Relaxed structures: Pnma Ca2SiO4(100) on P21/c La2SiO5(100)

3 cells of Ca2SiO4(100) on 2 of La2SiO5(100), with [010] along [001]; the film is strained by +4.0% and −1.4% in the plane and −1.2% along its normal. The learned potential PET-MAD placed the film on the substrate, for up to three pairs of terminations. DFT then relaxed up to 6 Å on each side of the interface, with the rest of the substrate held and the rest of the film rigid, and the same atoms of each slab alone.

The interface (48 Ca, 48 La, 216 O and 48 Si atoms), relaxed in r2SCAN+rVV10:
360
Lattice="7.0117 0 0 0 15.003 0 0 0 60.48" pbc="T T F"
O 6.694 1.685 7.032
O 3.188 2.057 7.022
O 5.381 4.184 6.981
La 3.077 4.416 7
La 6.583 6.833 6.999
O 1.875 7.061 6.979
O 6.694 9.187 7.032
O 3.188 9.559 7.022
O 5.381 11.686 6.981
La 3.077 11.918 7
La 6.583 14.335 6.999
O 1.875 14.562 6.979
Si 2.995 0.573 7.612
Si 6.502 3.172 7.616
O 0.812 4.177 7.648
O 4.316 7.069 7.648
Si 2.995 8.075 7.612
Si 6.502 10.673 7.616
O 0.812 11.678 7.648
O 4.316 14.571 7.648
O 2.751 0.82 9.254
O 6.256 2.931 9.259
O 3.131 4.634 9.251
O 6.638 6.611 9.251
O 2.751 8.322 9.254
O 6.256 10.433 9.259
O 3.131 12.136 9.251
O 6.638 14.112 9.251
La 0.793 4.695 10.135
La 4.298 6.557 10.133
La 0.793 12.196 10.135
La 4.298 14.059 10.133
La 0.518 1.007 10.378
La 4.025 2.742 10.381
La 0.518 8.509 10.378
La 4.025 10.243 10.381
O 5.261 0.927 11.263
O 1.755 2.817 11.264
O 5.526 4.762 11.332
O 2.02 6.491 11.332
O 5.261 8.428 11.263
O 1.755 10.319 11.264
O 5.526 12.263 11.332
O 2.02 13.992 11.332
O 0.614 0.531 12.844
O 4.12 3.22 12.844
O 0.614 8.032 12.844
O 4.12 10.722 12.844
Si 5.333 4.335 12.895
Si 1.827 6.917 12.895
Si 5.333 11.837 12.895
Si 1.827 14.418 12.895
O 3.093 0.281 13.473
O 6.598 3.47 13.473
O 3.093 7.782 13.473
O 6.598 10.972 13.473
La 5.428 1.155 13.691
La 1.922 2.596 13.691
La 5.428 8.656 13.691
La 1.922 10.098 13.691
O 1.589 5.646 13.85
O 5.095 5.607 13.85
O 1.589 13.147 13.85
O 5.095 13.108 13.85
O 0.286 1.856 15.481
O 3.792 1.895 15.481
O 0.286 9.357 15.481
O 3.792 9.396 15.481
La 6.964 4.905 15.641
La 3.458 6.347 15.641
La 6.964 12.407 15.641
La 3.458 13.848 15.641
O 2.288 4.032 15.858
O 5.793 7.221 15.858
O 2.288 11.533 15.858
O 5.793 14.722 15.858
Si 0.047 0.585 16.436
Si 3.553 3.166 16.436
Si 0.047 8.086 16.436
Si 3.553 10.668 16.436
O 4.766 4.281 16.487
O 1.26 6.971 16.487
O 4.766 11.783 16.487
O 1.26 14.472 16.487
O 6.862 0.994 18.013
O 3.356 2.757 18.013
O 6.862 8.495 18.013
O 3.356 10.259 18.013
O 0.116 4.699 18.069
O 3.622 6.553 18.069
O 0.116 12.201 18.069
O 3.622 14.055 18.069
La 4.862 4.686 18.961
La 1.357 6.566 18.961
La 4.862 12.187 18.961
La 1.357 14.068 18.961
La 4.567 0.935 19.164
La 1.062 2.816 19.164
La 4.567 8.437 19.164
La 1.062 10.317 19.164
O 2.303 0.948 20.057
O 5.808 2.802 20.057
O 2.568 4.744 20.112
O 6.074 6.508 20.112
O 2.303 8.45 20.057
O 5.808 10.304 20.057
O 2.568 12.246 20.112
O 6.074 14.009 20.112
O 4.664 0.531 21.638
O 1.158 3.22 21.638
O 4.664 8.032 21.638
O 1.158 10.722 21.638
Si 2.371 4.335 21.689
Si 5.877 6.917 21.689
Si 2.371 11.837 21.689
Si 5.877 14.418 21.689
O 0.131 0.281 22.267
O 3.637 3.47 22.267
O 0.131 7.782 22.267
O 3.637 10.972 22.267
La 2.466 1.155 22.485
La 5.972 2.596 22.485
La 2.466 8.656 22.485
La 5.972 10.098 22.485
O 2.132 5.607 22.644
O 5.638 5.646 22.644
O 2.132 13.108 22.644
O 5.638 13.147 22.644
O 0.83 1.895 24.275
O 4.335 1.856 24.275
O 0.83 9.396 24.275
O 4.335 9.357 24.275
La 4.002 4.905 24.434
La 0.496 6.347 24.434
La 4.002 12.407 24.434
La 0.496 13.848 24.434
O 6.337 4.032 24.652
O 2.831 7.221 24.652
O 6.337 11.533 24.652
O 2.831 14.722 24.652
Si 4.097 0.585 25.23
Si 0.591 3.166 25.23
Si 4.097 8.086 25.23
Si 0.591 10.668 25.23
O 1.804 4.281 25.281
O 5.31 6.971 25.281
O 1.804 11.783 25.281
O 5.31 14.472 25.281
O 3.896 1.018 26.785
O 0.413 2.746 26.799
O 3.881 8.487 26.812
O 0.4 10.235 26.802
O 4.122 4.698 26.857
O 0.716 6.571 26.889
O 4.158 12.18 26.887
O 0.671 14.087 26.863
La 5.398 6.555 27.726
La 1.889 12.23 27.733
La 1.922 4.699 27.781
La 5.426 14.032 27.766
La 1.603 0.971 27.938
La 5.119 2.785 27.944
La 1.601 8.439 28.032
La 5.08 10.311 28.053
O 6.536 4.662 28.652
O 6.614 12.124 28.818
O 3.18 14.244 28.815
O 6.32 0.939 28.901
O 2.941 2.78 28.869
O 6.318 8.406 28.909
O 2.744 10.351 28.874
O 3.284 6.466 29.115
Si 6.548 4.433 30.266
O 1.705 0.57 30.444
Si 6.334 11.873 30.448
Si 2.936 14.479 30.415
O 1.701 7.903 30.484
O 4.92 11.043 30.482
O 5.275 3.437 30.635
O 0.91 3.678 30.614
Si 3.075 6.992 30.658
O 0.412 10.739 30.906
O 6.307 5.849 31.005
O 2.729 13.012 31.026
O 6.188 13.379 31.032
La 2.871 2.727 31.208
O 4.084 8.198 31.216
La 2.67 10.602 31.206
O 4.076 0.301 31.273
La 6.507 0.755 31.312
La 6.534 8.251 31.26
O 3.215 5.815 31.793
Ca 4.361 13.274 32.637
Ca 5.18 4.772 32.697
O 1.403 2.198 33.145
O 5.758 2.188 33.222
O 1.598 11.968 33.344
O 1.331 7.575 33.387
Ca 3.577 7.65 33.393
O 5.859 11.88 33.367
O 5.767 7.212 33.686
O 0.024 14.311 33.726
Si 0.205 12.661 33.869
Si 0.094 2.734 33.981
O 6.974 4.345 34.185
Si 0.122 7.804 34.431
O 3.856 4.306 34.581
O 3.698 14.16 34.596
O 3.623 9.369 34.742
Ca 1.88 0.552 34.815
Ca 1.862 5.461 34.78
Ca 5.383 0.646 35.05
O 0.034 9.313 34.961
Ca 1.831 10.743 35.244
Ca 5.406 10.786 35.284
O 0.166 1.991 35.452
O 0.176 12.299 35.505
Ca 5.502 5.702 35.595
O 0.345 6.845 35.745
O 3.609 1.896 35.927
O 3.585 6.969 35.918
Si 3.643 3.51 36.039
Si 3.605 8.583 36.213
O 3.605 11.966 36.195
Si 3.618 13.58 36.15
O 2.266 4.151 36.679
O 2.274 14.259 36.806
O 4.93 14.235 36.896
O 4.88 4.067 36.989
O 4.912 9.114 37.019
O 2.301 9.161 37
Ca 0.145 3.186 37.437
Ca 0.145 8.34 37.472
Ca 0.105 13.314 37.479
Ca 3.573 0.763 38.16
Ca 3.573 5.764 38.16
Ca 3.573 10.765 38.16
O 1.385 1.693 38.764
O 5.747 1.679 38.76
O 1.385 6.694 38.764
O 5.747 6.68 38.76
O 1.385 11.695 38.764
O 5.747 11.681 38.76
Si 0.059 1.056 39.508
Si 0.059 6.057 39.508
Si 0.059 11.058 39.508
O 0.048 4.434 39.579
O 0.048 9.435 39.579
O 0.048 14.436 39.579
O 3.559 4.646 40.13
O 3.559 9.647 40.13
O 3.559 14.648 40.13
Ca 1.814 3.183 40.575
Ca 5.318 3.184 40.576
Ca 1.814 8.184 40.575
Ca 5.318 8.185 40.576
Ca 1.814 13.185 40.575
Ca 5.318 13.186 40.576
O 0.064 1.723 41.022
O 0.064 6.724 41.022
O 0.064 11.725 41.022
Si 3.564 0.312 41.644
O 3.576 1.935 41.574
Si 3.564 5.313 41.644
O 3.576 6.936 41.574
Si 3.564 10.314 41.644
O 3.576 11.937 41.574
O 2.24 4.674 42.389
O 4.889 4.689 42.39
O 2.24 9.675 42.389
O 4.889 9.69 42.39
O 2.24 14.676 42.389
O 4.889 14.691 42.39
Ca 0.053 0.606 42.994
Ca 0.053 5.607 42.994
Ca 0.053 10.608 42.994
Ca 3.561 3.105 43.68
Ca 3.561 8.106 43.68
Ca 3.561 13.107 43.68
O 1.383 2.19 44.282
O 5.746 2.176 44.284
O 1.383 7.191 44.282
O 5.746 7.178 44.284
O 1.383 12.192 44.282
O 5.746 12.178 44.284
Si 0.059 2.815 45.029
Si 0.059 7.816 45.029
Si 0.059 12.817 45.029
O 0.068 4.438 45.101
O 0.068 9.439 45.101
O 0.068 14.44 45.101
O 3.569 4.225 45.65
O 3.569 9.226 45.65
O 3.569 14.227 45.65
Ca 1.812 0.686 46.097
Ca 5.318 0.686 46.101
Ca 1.812 5.687 46.097
Ca 5.318 5.687 46.101
Ca 1.812 10.688 46.097
Ca 5.318 10.688 46.101
O 0.054 2.147 46.543
O 0.054 7.148 46.543
O 0.054 12.149 46.543
O 3.555 1.935 47.095
O 3.555 6.936 47.095
O 3.555 11.937 47.095
Si 3.564 3.558 47.165
Si 3.564 8.559 47.165
Si 3.564 13.56 47.165
O 2.24 4.181 47.913
O 4.89 4.196 47.907
O 2.24 9.182 47.913
O 4.89 9.197 47.907
O 2.24 14.183 47.913
O 4.89 14.198 47.907
Ca 0.067 3.264 48.515
Ca 0.067 8.265 48.515
Ca 0.067 13.266 48.515
Ca 3.567 0.755 49.214
Ca 3.567 5.756 49.214
Ca 3.567 10.757 49.214
O 1.373 1.646 49.736
O 5.761 1.648 49.734
O 1.373 6.647 49.736
O 5.761 6.649 49.734
O 1.373 11.648 49.736
O 5.761 11.65 49.734
Si 0.06 1.04 50.492
Si 0.06 6.041 50.492
Si 0.06 11.042 50.492
O 0.06 4.43 50.696
O 0.06 9.431 50.696
O 0.06 14.432 50.696
O 3.565 4.503 51.078
O 3.565 9.505 51.078
O 3.565 14.505 51.078
Ca 1.889 3.096 51.538
Ca 5.245 3.098 51.538
Ca 1.889 8.097 51.538
Ca 5.245 8.099 51.538
Ca 1.889 13.098 51.538
Ca 5.245 13.1 51.538
O 0.059 1.763 52.006
O 0.059 6.764 52.006
O 0.059 11.765 52.006
O 3.567 1.818 52.305
O 3.567 6.819 52.305
O 3.567 11.82 52.305
Si 3.566 0.232 52.585
Si 3.566 5.233 52.585
Si 3.566 10.234 52.585
O 2.174 4.7 53.276
O 4.958 4.698 53.276
O 2.174 9.701 53.276
O 4.958 9.699 53.276
O 2.174 14.702 53.276
O 4.958 14.7 53.276
Ca 0.062 0.25 53.524
Ca 0.062 5.251 53.524
Ca 0.062 10.252 53.524

The strained slab of Pnma Ca2SiO4(100) alone (48 Ca, 96 O and 24 Si atoms), relaxed in r2SCAN+rVV10:
168
Lattice="7.0117 0 0 0 15.003 0 0 0 33.6" pbc="T T F"
Ca 3.556 2.727 6.644
Ca 3.556 7.728 6.644
Ca 3.556 12.729 6.644
O 1.442 2.192 6.861
O 5.67 2.192 6.861
O 1.442 7.193 6.861
O 5.67 7.193 6.861
O 1.442 12.194 6.861
O 5.67 12.194 6.861
Si 0.05 2.728 7.554
Si 0.05 7.729 7.554
Si 0.05 12.73 7.554
O 0.051 4.314 7.83
O 0.051 9.315 7.83
O 0.051 14.316 7.83
O 3.556 4.27 8.122
O 3.556 9.271 8.122
O 3.556 14.272 8.122
Ca 1.724 0.592 8.593
Ca 5.388 0.591 8.592
Ca 1.724 5.593 8.593
Ca 5.388 5.592 8.592
Ca 1.724 10.594 8.593
Ca 5.388 10.593 8.592
O 0.05 1.997 9.059
O 0.05 6.998 9.059
O 0.05 11.999 9.059
O 3.556 1.929 9.411
O 3.556 6.93 9.411
O 3.556 11.931 9.411
Si 3.556 3.539 9.632
Si 3.556 8.54 9.632
Si 3.556 13.541 9.632
O 2.243 4.143 10.394
O 4.869 4.141 10.393
O 2.243 9.144 10.394
O 4.869 9.142 10.393
O 2.243 14.145 10.394
O 4.869 14.143 10.393
Ca 0.05 3.247 10.927
Ca 0.05 8.248 10.927
Ca 0.05 13.249 10.927
Ca 3.562 0.756 11.622
Ca 3.562 5.757 11.622
Ca 3.562 10.758 11.622
O 1.374 1.686 12.227
O 5.737 1.672 12.222
O 1.374 6.687 12.227
O 5.737 6.673 12.222
O 1.374 11.688 12.227
O 5.737 11.674 12.222
Si 0.049 1.049 12.971
O 0.038 4.426 13.041
Si 0.049 6.05 12.971
O 0.038 9.427 13.041
Si 0.049 11.051 12.971
O 0.038 14.428 13.041
O 3.548 4.638 13.593
O 3.548 9.639 13.593
O 3.548 14.64 13.593
Ca 1.803 3.175 14.038
Ca 5.308 3.176 14.039
Ca 1.803 8.176 14.038
Ca 5.308 8.177 14.039
Ca 1.803 13.177 14.038
Ca 5.308 13.178 14.039
O 0.053 1.716 14.485
O 0.053 6.717 14.485
O 0.053 11.718 14.485
O 3.565 1.928 15.037
O 3.565 6.929 15.037
O 3.565 11.93 15.037
Si 3.554 0.304 15.107
Si 3.554 5.305 15.107
Si 3.554 10.306 15.107
O 2.23 4.667 15.852
O 4.879 4.681 15.853
O 2.23 9.668 15.852
O 4.879 9.682 15.853
O 2.23 14.669 15.852
O 4.879 14.683 15.853
Ca 0.042 0.598 16.457
Ca 0.042 5.599 16.457
Ca 0.042 10.6 16.457
Ca 3.551 3.098 17.142
Ca 3.551 8.099 17.142
Ca 3.551 13.1 17.142
O 1.373 2.183 17.745
O 5.736 2.169 17.747
O 1.373 7.184 17.745
O 5.736 7.17 17.747
O 1.373 12.185 17.745
O 5.736 12.171 17.747
Si 0.049 2.807 18.492
Si 0.049 7.808 18.492
Si 0.049 12.809 18.492
O 0.057 4.43 18.563
O 0.057 9.431 18.563
O 0.057 14.432 18.563
O 3.559 4.218 19.113
O 3.559 9.219 19.113
O 3.559 14.22 19.113
Ca 1.802 0.678 19.56
Ca 5.307 0.678 19.564
Ca 1.802 5.679 19.56
Ca 5.307 5.679 19.564
Ca 1.802 10.681 19.56
Ca 5.307 10.681 19.564
O 0.043 2.14 20.006
O 0.043 7.141 20.006
O 0.043 12.142 20.006
O 3.544 1.927 20.558
Si 3.553 3.55 20.628
O 3.544 6.928 20.558
Si 3.553 8.551 20.628
O 3.544 11.929 20.558
Si 3.553 13.552 20.628
O 2.23 4.174 21.375
O 4.88 4.188 21.37
O 2.23 9.175 21.375
O 4.88 9.189 21.37
O 2.23 14.176 21.375
O 4.88 14.19 21.37
Ca 0.056 3.257 21.978
Ca 0.056 8.258 21.978
Ca 0.056 13.259 21.978
Ca 3.556 0.747 22.677
Ca 3.556 5.748 22.677
Ca 3.556 10.749 22.677
O 1.362 1.638 23.198
O 5.751 1.64 23.197
O 1.362 6.639 23.198
O 5.751 6.641 23.197
O 1.362 11.64 23.198
O 5.751 11.642 23.197
Si 0.05 1.032 23.955
Si 0.05 6.033 23.955
Si 0.05 11.034 23.955
O 0.05 4.423 24.159
O 0.05 9.424 24.159
O 0.05 14.425 24.159
O 3.555 4.496 24.541
O 3.555 9.497 24.541
O 3.555 14.498 24.541
Ca 1.879 3.089 25
Ca 5.234 3.091 25.001
Ca 1.879 8.09 25
Ca 5.234 8.091 25.001
Ca 1.879 13.091 25
Ca 5.234 13.092 25.001
O 0.049 1.755 25.468
O 0.049 6.756 25.468
O 0.049 11.757 25.468
O 3.557 1.81 25.767
O 3.557 6.811 25.767
O 3.557 11.812 25.767
Si 3.556 0.224 26.048
Si 3.556 5.225 26.048
Si 3.556 10.226 26.048
O 2.164 4.692 26.738
O 4.948 4.691 26.738
O 2.164 9.693 26.738
O 4.948 9.691 26.738
O 2.164 14.694 26.738
O 4.948 14.693 26.738
Ca 0.051 0.243 26.987
Ca 0.051 5.244 26.987
Ca 0.051 10.245 26.987
